Relaxed structures from a DFT study of In on Al's site at the threading screw (c-type) dislocation in AlN (P63mc)

They can include metastable forms and reference structures, such as a clean host or a free molecule. Learned potentials proposed many of the starting structures, and made any amorphous part.

The defect in the dipole's cell (Al335InN336, charge +1, net moment 1 μB), relaxed in r2SCAN:
672
Lattice="17.0646 -18.8737 2.4891 20.2065 18.8737 -2.4891 0 0 9.9566" pbc="T T T"
N 26.644 11.685 -1.412
N 17.38 11.67 -1.338
N 15.852 14.319 -1.341
N 20.461 11.692 -1.206
N 23.553 11.695 -1.233
N 18.912 14.403 -1.095
Al 14.231 9.883 -1.036
N 22.008 14.404 -1.043
Al 26.67 9.885 -0.867
Al 15.802 7.22 -0.833
Al 17.354 9.878 -0.773
Al 15.8 12.53 -0.836
N 20.449 17.106 -0.779
Al 18.901 7.188 -0.654
Al 25.112 7.195 -0.743
Al 20.454 9.885 -0.656
Al 23.56 9.889 -0.688
Al 25.12 12.58 -0.67
Al 17.347 4.503 -0.565
Al 22.007 7.19 -0.624
Al 18.902 12.577 -0.624
Al 22.01 12.582 -0.571
Al 20.451 4.496 -0.473
Al 23.566 4.494 -0.524
Al 17.34 15.246 -0.505
Al 20.457 15.272 -0.379
Al 22.008 1.806 -0.232
N 34.389 1.8 -0.191
N 4.915 4.507 -0.104
Al 1.812 0.883 0.106
Al 4.903 0.884 0.097
N 31.279 1.835 0.131
N 7.981 4.615 0.093
Al 14.114 -0.92 0.193
Al 35.983 0.876 0.174
N 9.336 2.076 0.171
Al 26.533 -0.932 0.253
Al 7.943 0.928 0.251
Al 32.83 0.855 0.303
N 32.852 4.524 0.259
N 9.598 7.205 0.393
Al 15.766 -3.577 0.491
Al 25.064 -3.604 0.5
Al 6.457 3.596 0.482
N 11.152 9.886 0.529
N 11.065 -4.498 0.603
N 29.774 -4.516 0.634
N 11.16 4.505 0.581
Al 29.64 -1.527 0.711
Al 11.066 1.501 0.668
N 29.729 4.501 0.713
N 12.711 7.205 0.749
Al 12.664 -3.524 0.824
Al 7.979 6.348 0.803
Al 26.59 -6.36 0.871
Al 28.055 -3.801 0.9
Al 9.45 3.773 0.879
N 28.193 7.191 0.894
N 14.26 9.9 0.865
N 12.875 1.963 1.031
Al 31.338 3.549 0.952
N 26.634 9.877 1.033
N 7.978 -4.484 1.06
N 31.445 -1.974 1.139
N 26.62 4.494 1.134
N 14.283 4.555 1.088
N 15.819 7.212 1.067
N 17.363 9.902 1.126
N 15.809 12.605 1.059
Al 11.132 -6.28 1.185
Al 29.73 -6.316 1.246
N 9.56 -1.734 1.226
Al 11.119 6.303 1.158
N 18.903 7.184 1.247
N 25.083 7.19 1.154
N 20.451 9.897 1.244
N 23.542 9.897 1.212
N 25.091 12.596 1.232
Al 9.574 -8.983 1.33
N 28.185 1.768 1.252
N 17.347 4.474 1.335
Al 29.786 6.291 1.302
N 21.995 7.185 1.278
Al 12.673 8.996 1.305
N 18.904 12.613 1.274
N 21.997 12.604 1.329
N 4.902 -4.475 1.352
N 20.443 4.473 1.429
N 23.542 4.476 1.379
N 17.337 15.331 1.389
Al 9.565 -3.615 1.515
N 6.43 -1.774 1.532
Al 28.223 8.986 1.476
Al 14.222 11.686 1.456
N 20.447 15.306 1.519
Al 8.017 -6.296 1.557
Al 31.314 -3.727 1.601
N 15.769 1.748 1.571
N 25.065 1.777 1.561
Al 28.209 3.638 1.585
Al 12.705 3.682 1.551
Al 14.237 6.344 1.565
Al 26.66 6.306 1.647
Al 15.788 9.005 1.611
N 3.351 -1.769 1.678
N 34.392 -1.763 1.664
N 18.878 1.769 1.661
N 21.982 1.771 1.669
Al 25.105 8.986 1.722
Al 17.339 11.689 1.74
Al 26.654 11.654 1.671
Al 15.741 14.396 1.727
Al 17.335 6.296 1.805
Al 18.894 8.988 1.794
Al 22.001 8.989 1.833
Al 23.555 11.684 1.845
Al 6.47 -3.608 1.921
Al 15.772 3.606 1.906
Al 20.444 6.292 1.907
Al 23.552 6.295 1.86
Al 20.446 11.687 1.87
N 17.298 -0.93 1.983
N 20.415 -0.924 1.97
N 23.502 -0.931 1.997
N 1.798 0.923 2.006
N 4.902 0.931 2.002
Al 25.103 3.611 1.96
Al 18.881 14.385 1.981
Al 22.003 14.377 2.034
Al 3.361 -3.601 2.083
N 14.091 -0.977 2.113
N 26.497 -0.934 2.112
N 7.948 0.943 2.116
N 35.95 0.924 2.069
Al 18.882 3.6 2.067
Al 21.992 3.601 2.083
Al 7.885 -0.884 2.226
Al 10.672 -0.713 2.202
Al 29.379 0.818 2.184
Al 14.136 0.947 2.18
Al 26.526 0.891 2.247
N 18.869 -14.376 2.345
N 18.868 -3.611 2.252
N 21.979 -3.614 2.265
Al 32.735 -1.063 2.263
Al 4.897 -0.91 2.343
Al 17.313 0.91 2.328
Al 23.518 0.909 2.344
N 32.746 0.885 2.305
Al 20.452 17.068 2.292
N 20.427 -6.296 2.433
N 15.75 -3.617 2.386
N 25.085 -3.624 2.408
Al 1.805 -0.91 2.39
N 29.432 -0.927 2.394
Al 35.961 -0.916 2.401
Al 20.424 0.909 2.359
N 10.977 1.004 2.432
N 6.473 3.623 2.388
N 15.749 -14.375 2.454
N 17.316 -11.687 2.526
N 20.426 -11.68 2.488
N 18.873 -8.989 2.521
N 21.979 -8.98 2.548
N 17.318 -6.298 2.491
N 23.54 -6.307 2.523
N 23.522 -11.648 2.601
N 15.768 -8.998 2.64
N 14.207 -11.669 2.713
N 25.097 -8.999 2.724
N 14.208 -6.336 2.694
N 12.636 -3.68 2.729
Al 15.737 -1.767 2.723
Al 18.861 -1.781 2.657
Al 21.957 -1.785 2.669
Al 3.357 1.783 2.686
N 9.554 3.7 2.739
N 8.025 6.329 2.703
N 26.639 -6.332 2.771
N 28.155 -3.698 2.758
Al 25.008 -1.791 2.785
Al 6.438 1.787 2.778
Al 34.414 1.759 2.848
Al 17.326 -15.293 2.899
Al 20.426 -15.294 2.865
N 12.644 -8.988 2.897
Al 20.421 -4.48 2.905
N 31.301 3.662 2.856
Al 18.879 -12.595 3.043
N 11.083 -11.674 3.018
Al 17.324 -4.477 2.963
Al 23.517 -4.491 2.984
Al 27.971 -1.853 2.965
Al 9.495 1.854 3.045
Al 4.91 4.487 2.971
Al 14.223 -15.293 3.086
Al 21.971 -12.587 3.081
Al 20.426 -9.887 3.108
Al 18.878 -7.184 3.069
Al 21.97 -7.18 3.09
N 11.084 -6.3 3.085
N 29.765 -6.297 3.147
N 11.161 6.282 3.059
Al 15.779 -12.59 3.155
Al 17.334 -9.895 3.152
Al 23.511 -9.873 3.218
N 9.535 -8.988 3.228
Al 15.79 -7.2 3.197
Al 14.241 -4.535 3.176
Al 7.978 4.525 3.225
N 29.742 6.297 3.205
N 12.712 8.979 3.205
Al 14.234 -9.881 3.339
Al 25.061 -7.205 3.266
Al 26.584 -4.532 3.26
Al 12.725 -1.956 3.314
Al 32.902 4.538 3.296
Al 12.681 -12.569 3.409
N 9.423 -3.723 3.384
N 12.673 3.527 3.449
N 28.194 8.989 3.376
N 14.266 11.687 3.353
Al 26.63 -9.882 3.464
Al 12.68 -7.196 3.484
N 7.956 -6.328 3.458
N 31.282 -3.597 3.464
Al 31.385 1.953 3.472
N 28.095 3.7 3.465
N 14.252 6.276 3.46
N 26.616 6.324 3.547
Al 9.567 7.195 3.464
N 15.81 8.983 3.508
Al 11.125 -9.887 3.638
Al 28.175 -7.2 3.567
N 25.084 8.993 3.622
Al 11.126 9.892 3.609
N 17.367 11.688 3.636
N 26.636 11.671 3.572
N 15.833 14.407 3.614
Al 11.101 -4.51 3.669
Al 29.69 -4.524 3.729
Al 11.077 4.5 3.679
N 17.35 6.271 3.703
N 18.907 8.979 3.693
N 21.999 8.984 3.734
N 23.55 11.699 3.746
Al 9.568 -7.204 3.844
N 6.427 -3.575 3.83
N 10.962 -1.369 3.798
N 15.789 3.564 3.797
Al 29.756 4.513 3.779
N 20.447 6.273 3.807
N 23.539 6.276 3.762
Al 12.665 7.193 3.838
N 20.457 11.693 3.772
N 29.643 1.304 3.885
N 25.08 3.571 3.87
Al 14.227 9.889 3.943
N 18.913 14.402 3.882
N 22.011 14.405 3.935
N 3.337 -3.572 3.982
N 18.889 3.573 3.965
N 21.987 3.571 3.982
Al 28.218 7.206 3.963
N 7.902 -0.866 4.073
N 14.129 0.867 4.094
N 26.562 0.856 4.104
Al 14.201 4.489 4.141
Al 15.778 7.193 4.144
Al 26.663 9.879 4.115
Al 15.79 12.581 4.116
Al 7.968 -4.592 4.177
Al 9.287 -2.052 4.206
N 4.88 -0.876 4.242
N 32.792 -0.726 4.224
N 17.311 0.877 4.22
N 23.523 0.873 4.244
Al 26.617 4.582 4.24
Al 25.093 7.216 4.237
Al 17.34 9.884 4.199
N 20.476 17.107 4.193
In 30.556 -1.585 4.259
N 1.793 -0.877 4.289
N 35.958 -0.865 4.293
N 20.429 0.879 4.257
Al 12.465 1.768 4.252
Al 27.951 2.023 4.269
Al 18.887 7.187 4.322
Al 20.448 9.886 4.321
Al 23.553 9.896 4.29
Al 25.119 12.583 4.308
Al 4.902 -4.502 4.43
Al 17.316 4.494 4.41
Al 21.995 7.193 4.356
Al 18.899 12.578 4.352
Al 22.008 12.584 4.407
Al 20.434 4.496 4.505
Al 23.541 4.5 4.457
Al 17.355 15.265 4.464
N 15.807 -1.823 4.618
N 18.895 -1.81 4.556
N 22.012 -1.811 4.571
N 3.38 1.81 4.586
Al 15.71 1.803 4.591
Al 20.465 15.272 4.595
Al 6.434 -1.808 4.67
N 25.159 -1.81 4.688
Al 34.387 -1.789 4.687
N 6.517 1.809 4.679
Al 18.863 1.806 4.731
Al 25.07 1.803 4.686
N 34.45 1.841 4.742
N 17.313 -15.265 4.798
N 20.426 -15.263 4.765
N 20.443 -4.498 4.805
Al 3.351 -1.808 4.762
Al 21.978 1.806 4.751
N 18.877 -12.579 4.943
N 17.332 -4.506 4.862
N 23.567 -4.502 4.887
N 28.336 -1.863 4.858
N 9.699 1.857 4.902
N 4.939 4.498 4.874
N 14.193 -15.275 4.98
N 21.986 -12.57 4.982
N 20.435 -9.884 5.009
N 18.884 -7.194 4.969
N 21.995 -7.187 4.991
Al 20.445 -0.884 5.049
N 15.761 -12.579 5.054
N 17.328 -9.897 5.051
N 23.543 -9.874 5.116
N 15.788 -7.225 5.096
N 14.266 -4.613 5.072
N 12.914 -2.073 5.146
Al 17.349 -0.882 5.056
Al 23.56 -0.882 5.087
Al 1.827 0.885 5.084
Al 4.939 0.881 5.085
Al 36.007 0.892 5.145
N 8.058 4.515 5.115
Al 17.32 -17.092 5.205
N 14.211 -9.876 5.237
N 25.11 -7.201 5.163
N 26.691 -4.513 5.154
Al 14.307 -0.925 5.22
Al 26.758 -0.906 5.187
Al 8.13 0.922 5.18
N 32.914 4.618 5.194
N 12.656 -12.542 5.301
Al 18.889 -3.578 5.332
Al 21.992 -3.581 5.343
N 31.541 2.088 5.305
Al 18.879 -14.393 5.423
N 26.67 -9.884 5.363
N 12.649 -7.204 5.386
Al 32.961 0.983 5.398
N 9.611 7.194 5.362
Al 15.778 -14.395 5.529
N 11.093 -9.887 5.538
N 28.24 -7.192 5.465
Al 20.434 -6.277 5.512
Al 15.792 -3.593 5.452
Al 25.098 -3.585 5.497
Al 6.481 3.58 5.476
N 11.157 9.881 5.508
Al 17.336 -11.695 5.604
Al 20.428 -11.687 5.566
Al 18.884 -8.984 5.598
Al 21.977 -8.976 5.629
Al 17.341 -6.284 5.565
Al 23.536 -6.282 5.606
N 11.088 -4.501 5.568
N 29.821 -4.468 5.638
Al 11.185 -1.496 5.648
N 11.18 4.502 5.572
Al 23.515 -11.67 5.689
Al 15.799 -8.998 5.72
N 9.538 -7.199 5.745
N 29.736 4.501 5.686
N 12.707 7.191 5.735
Al 14.241 -11.669 5.786
Al 25.081 -8.988 5.803
Al 14.269 -6.344 5.788
Al 26.639 -6.297 5.844
Al 28.199 -3.542 5.844
Al 29.821 1.539 5.793
Al 9.582 3.529 5.8
Al 8.02 6.293 5.773
N 14.262 9.882 5.842
Al 12.8 -3.768 5.858
N 28.188 7.208 5.864
Al 12.681 -8.99 5.975
N 9.375 -1.958 6.017
Al 31.449 3.795 6.002
N 14.271 4.487 6.024
N 15.812 7.188 6.039
N 26.644 9.901 6.014
N 15.848 12.541 6.015
Al 11.128 -11.674 6.103
Al 11.13 -6.298 6.15
N 7.966 -4.55 6.081
N 28.015 1.954 6.09
N 26.608 4.551 6.145
Al 11.116 6.284 6.148
N 25.08 7.21 6.137
N 17.371 9.875 6.098
Al 29.743 -6.271 6.238
N 12.687 1.739 6.191
N 18.906 7.176 6.223
N 20.456 9.891 6.223
N 23.545 9.905 6.191
N 25.104 12.608 6.207
Al 9.575 -8.988 6.305
N 4.902 -4.469 6.33
N 17.347 4.476 6.313
Al 29.778 6.314 6.272
N 21.998 7.183 6.257
Al 12.675 8.984 6.282
N 18.919 12.595 6.254
N 22.008 12.604 6.307
N 31.412 -1.638 6.396
N 20.449 4.471 6.406
N 23.545 4.471 6.357
Al 14.239 11.665 6.423
N 17.388 15.298 6.371
Al 9.545 -3.676 6.54
N 15.818 1.776 6.495
Al 12.683 3.619 6.48
Al 14.232 6.299 6.519
Al 28.228 9.002 6.455
N 20.473 15.302 6.494
Al 8.012 -6.338 6.559
Al 31.337 -3.568 6.558
N 34.471 -1.762 6.583
N 6.481 -1.745 6.566
N 25.112 1.744 6.585
N 18.898 1.77 6.633
Al 28.177 3.688 6.621
Al 26.655 6.344 6.644
Al 15.789 8.985 6.583
Al 26.678 11.689 6.649
N 3.371 -1.766 6.663
N 22.003 1.765 6.652
Al 25.11 9.005 6.704
Al 17.364 11.649 6.717
Al 15.854 14.27 6.718
Al 17.337 6.293 6.782
Al 23.556 6.295 6.838
Al 18.902 8.976 6.771
Al 22.007 8.988 6.811
Al 20.461 11.679 6.849
Al 23.568 11.691 6.823
Al 6.478 -3.603 6.9
N 20.452 -0.925 6.949
Al 15.779 3.61 6.883
Al 25.11 3.603 6.939
Al 20.449 6.289 6.885
N 17.347 -0.929 6.961
N 23.576 -0.934 6.98
N 1.824 0.925 6.985
N 4.946 0.932 6.98
N 35.991 0.933 7.048
Al 18.889 3.6 7.041
Al 18.921 14.365 6.96
Al 22.025 14.376 7.012
N 17.331 -17.059 7.104
Al 3.368 -3.599 7.064
N 26.799 -0.99 7.105
N 14.303 -0.939 7.085
N 8.154 0.978 7.101
Al 21.999 3.597 7.063
N 18.887 -3.611 7.232
N 22.001 -3.616 7.241
Al 8.116 -0.944 7.171
Al 11.572 0.725 7.172
Al 14.362 0.889 7.191
Al 26.72 0.93 7.201
N 18.884 -14.375 7.323
Al 4.938 -0.908 7.325
Al 33.043 -0.877 7.322
Al 17.352 0.912 7.302
Al 20.445 0.909 7.337
Al 23.556 0.906 7.33
N 32.941 0.958 7.254
Al 20.49 17.06 7.278
N 15.774 -14.359 7.429
N 20.437 -6.298 7.411
N 15.775 -3.619 7.358
N 25.12 -3.626 7.39
N 11.276 -0.992 7.406
Al 1.829 -0.908 7.369
Al 36.018 -0.908 7.38
Al 30.339 -0.582 7.397
N 6.495 3.618 7.372
N 17.328 -11.68 7.504
N 20.438 -11.683 7.467
N 18.881 -8.989 7.499
N 21.99 -8.988 7.528
N 17.328 -6.3 7.466
N 23.551 -6.304 7.504
N 23.547 -11.678 7.585
N 15.778 -8.987 7.619
Al 18.893 -1.782 7.638
Al 21.998 -1.786 7.643
N 29.891 1.105 7.61
N 14.229 -11.638 7.685
N 25.104 -9.005 7.699
N 14.224 -6.322 7.688
N 26.66 -6.341 7.732
N 12.694 -3.693 7.718
N 28.236 -3.68 7.746
Al 15.812 -1.783 7.744
Al 25.126 -1.78 7.72
Al 3.385 1.783 7.66
Al 6.509 1.769 7.713
N 9.61 3.682 7.705
N 8.037 6.336 7.665
Al 20.441 -15.295 7.842
Al 17.341 -15.288 7.877
N 12.648 -8.978 7.875
Al 17.34 -4.482 7.938
Al 20.436 -4.48 7.883
Al 34.48 1.802 7.862
N 31.35 3.721 7.869
Al 18.888 -12.594 8.021
N 11.091 -11.662 8.005
Al 18.886 -7.184 8.047
Al 23.537 -4.484 7.966
Al 12.754 -1.846 8.017
Al 4.922 4.478 7.953
N 11.164 6.301 8.05
Al 14.249 -15.256 8.053
Al 15.792 -12.576 8.13
Al 21.984 -12.596 8.062
Al 17.341 -9.89 8.131
Al 20.433 -9.89 8.087
Al 21.98 -7.183 8.069
N 11.089 -6.274 8.051
N 29.784 -6.304 8.136
Al 23.525 -9.89 8.193
N 9.539 -8.968 8.206
Al 15.802 -7.193 8.184
Al 25.074 -7.207 8.234
Al 14.271 -4.518 8.203
Al 26.623 -4.541 8.197
Al 31.423 1.904 8.21
Al 8.006 4.537 8.154
N 29.741 6.293 8.171
N 12.713 8.985 8.182
Al 14.244 -9.861 8.319
Al 28.157 -1.955 8.316
Al 9.521 1.96 8.294
Al 32.937 4.549 8.329
N 14.269 11.673 8.326
Al 12.717 -12.513 8.392
Al 26.634 -9.892 8.438
N 31.454 -3.721 8.431
N 9.576 -3.519 8.438
N 12.825 3.726 8.35
N 14.292 6.33 8.42
Al 9.567 7.194 8.447
N 28.196 8.984 8.355
Al 12.684 -7.184 8.457
Al 28.186 -7.201 8.545
N 7.997 -6.269 8.454
N 28.213 3.55 8.516
N 26.647 6.282 8.54
N 15.823 8.995 8.484
Al 11.127 -9.871 8.619
Al 11.147 4.511 8.638
N 25.095 8.984 8.602
Al 11.119 9.877 8.586
Al 11.174 -4.492 8.666
Al 29.775 -4.522 8.694
N 17.364 6.279 8.685
N 23.551 6.27 8.738
N 18.917 8.975 8.673
N 22.005 8.981 8.712
Al 9.585 -7.183 8.835
N 6.46 -3.56 8.791
N 11.284 1.377 8.772
N 15.821 3.577 8.793
N 25.103 3.562 8.832
Al 29.809 4.521 8.779
N 20.458 6.272 8.785
Al 12.681 7.204 8.805
N 29.912 -1.381 8.865
N 18.909 3.573 8.941
N 3.361 -3.571 8.963
N 14.343 0.87 9.039
N 22.004 3.571 8.962
Al 28.229 7.199 8.952
Al 8.05 -4.483 9.134
N 8.123 -0.863 9.086
N 26.731 0.851 9.111
Al 14.281 4.594 9.14
Al 9.789 -1.763 9.246
N 4.939 -0.875 9.218
N 32.984 -0.886 9.175
N 17.366 0.878 9.201
N 20.454 0.879 9.236
N 23.565 0.874 9.224
Al 12.96 2.057 9.175
Al 26.676 4.501 9.206
Al 31.593 -2.074 9.279
N 1.824 -0.879 9.268
N 36.006 -0.881 9.28
Al 28.365 1.785 9.26
Al 4.935 -4.491 9.406
N 18.862 -1.809 9.538
N 21.97 -1.815 9.54
Al 6.542 -1.8 9.585
N 15.725 -1.807 9.645
N 25.048 -1.834 9.609
N 3.354 1.811 9.559
N 6.441 1.825 9.608
Al 15.815 1.81 9.632
Al 25.152 1.803 9.615
N 20.439 -15.262 9.742
Al 3.391 -1.807 9.733
Al 34.475 -1.832 9.72
Al 18.899 1.809 9.717
N 17.327 -15.259 9.777
N 17.304 -4.497 9.841
N 20.423 -4.499 9.783
N 18.879 -12.576 9.921
N 18.871 -7.19 9.948
N 23.532 -4.513 9.865
N 12.539 -1.853 9.876
N 14.22 -15.246 9.958
N 15.768 -12.566 10.031
N 21.989 -12.578 9.962
N 17.322 -9.884 10.031
N 20.43 -9.885 9.987
N 21.98 -7.193 9.968
Al 17.307 -0.879 10.045
Al 20.418 -0.885 10.026
Al 23.506 -0.888 10.048
N 23.533 -9.885 10.09
N 15.763 -7.194 10.081
N 25.079 -7.237 10.133
N 26.589 -4.632 10.088
N 14.186 -4.512 10.094
Al 17.348 -17.086 10.185
N 14.209 -9.867 10.217
N 27.924 -2.095 10.15
N 12.67 -12.536 10.291
N 26.663 -9.891 10.34
Al 18.87 -3.577 10.309
Al 21.97 -3.582 10.321
Al 18.889 -14.391 10.401
N 12.635 -7.192 10.355
N 28.217 -7.213 10.448
Al 15.795 -14.378 10.509
Al 20.431 -11.688 10.544
N 11.092 -9.881 10.516
Al 17.328 -6.275 10.548
Al 20.424 -6.277 10.489
Al 17.338 -11.685 10.583
Al 18.881 -8.981 10.577
Al 21.972 -8.98 10.604
Al 23.52 -6.292 10.578
Al 23.518 -11.677 10.658
Al 15.789 -8.978 10.7
N 9.541 -7.19 10.732
Al 14.249 -11.658 10.773
Al 25.066 -9.009 10.78
Al 14.227 -6.289 10.759
Al 12.678 -8.977 10.954
Al 11.13 -11.67 11.076
N 17.309 -17.064 12.086
